Relaxed structures: P21/m ZrS3(001) on F-43m ZnS(110)

1 cell of ZrS3(001) on 1 of ZnS(110), with [010] along [1-10]; the film is strained by +4.4% and +4.4% in the plane and −2.7% along its normal. The learned potential PET-MAD placed the film on the substrate, for up to three pairs of terminations. DFT then relaxed up to 6 Å on each side of the interface, with the rest of the substrate held and the rest of the film rigid, and the same atoms of each slab alone.

The interface (28 S, 10 Zn and 6 Zr atoms), relaxed in r2SCAN+rVV10:
44
Lattice="3.7975 0 0 0 5.3705 0 0 0 56" pbc="T T F"
S 3.796 4.121 6.58
Zn 1.896 3.067 7.145
Zn 0.002 5.366 8.52
S 1.9 1.343 8.622
Zn 1.9 2.696 10.528
S 0.001 4.047 10.479
Zn 0 0 12.398
S 1.899 1.343 12.398
Zn 1.899 2.685 14.297
S 0 4.028 14.297
Zn 0 0 16.196
S 1.899 1.343 16.196
Zn 1.899 2.685 18.095
S 0 4.028 18.095
Zn 3.795 0.009 19.977
S 1.897 1.352 19.995
Zn 1.894 2.679 21.926
S 3.793 4.023 21.878
Zn 3.791 0.287 23.464
S 1.892 1.437 23.853
S 3.787 4.746 26.209
S 3.787 2.697 26.456
Zr 1.888 3.809 27.855
S 1.887 1.115 28.697
S 3.787 3.824 29.676
Zr 3.787 1.122 30.519
S 1.893 0.086 32.035
S 1.881 2.153 32.043
S 3.784 0.687 35.042
S 3.787 3.99 35.013
Zr 1.887 5.015 36.55
S 1.888 2.334 37.402
S 3.786 5.02 38.37
Zr 3.787 2.339 39.223
S 1.893 1.303 40.74
S 1.881 3.371 40.748
S 3.784 1.904 43.746
S 3.787 5.208 43.718
Zr 1.887 0.862 45.254
S 1.888 3.549 46.121
S 3.786 0.863 47.066
Zr 3.786 3.554 47.938
S 1.89 2.521 49.466
S 1.881 4.585 49.461

The strained slab of P21/m ZrS3(001) alone (18 S and 6 Zr atoms), relaxed in r2SCAN+rVV10:
24
Lattice="3.7975 0 0 0 5.3705 0 0 0 38.4" pbc="T T F"
S 3.782 2.787 7.633
S 3.779 4.855 7.636
Zr 1.882 3.82 9.162
S 1.883 1.135 10.012
S 3.781 3.82 10.982
Zr 3.782 1.135 11.832
S 1.889 0.099 13.349
S 1.876 2.167 13.357
S 3.783 4.004 16.327
S 3.779 0.701 16.355
Zr 1.883 5.029 17.863
S 1.883 2.348 18.715
S 3.782 5.034 19.683
Zr 3.782 2.352 20.537
S 1.889 1.316 22.053
S 1.876 3.384 22.061
S 3.783 5.221 25.031
S 3.779 1.918 25.06
Zr 1.883 0.876 26.568
S 1.883 3.562 27.435
S 3.781 0.877 28.38
Zr 3.782 3.567 29.251
S 1.886 2.534 30.78
S 1.876 4.599 30.774
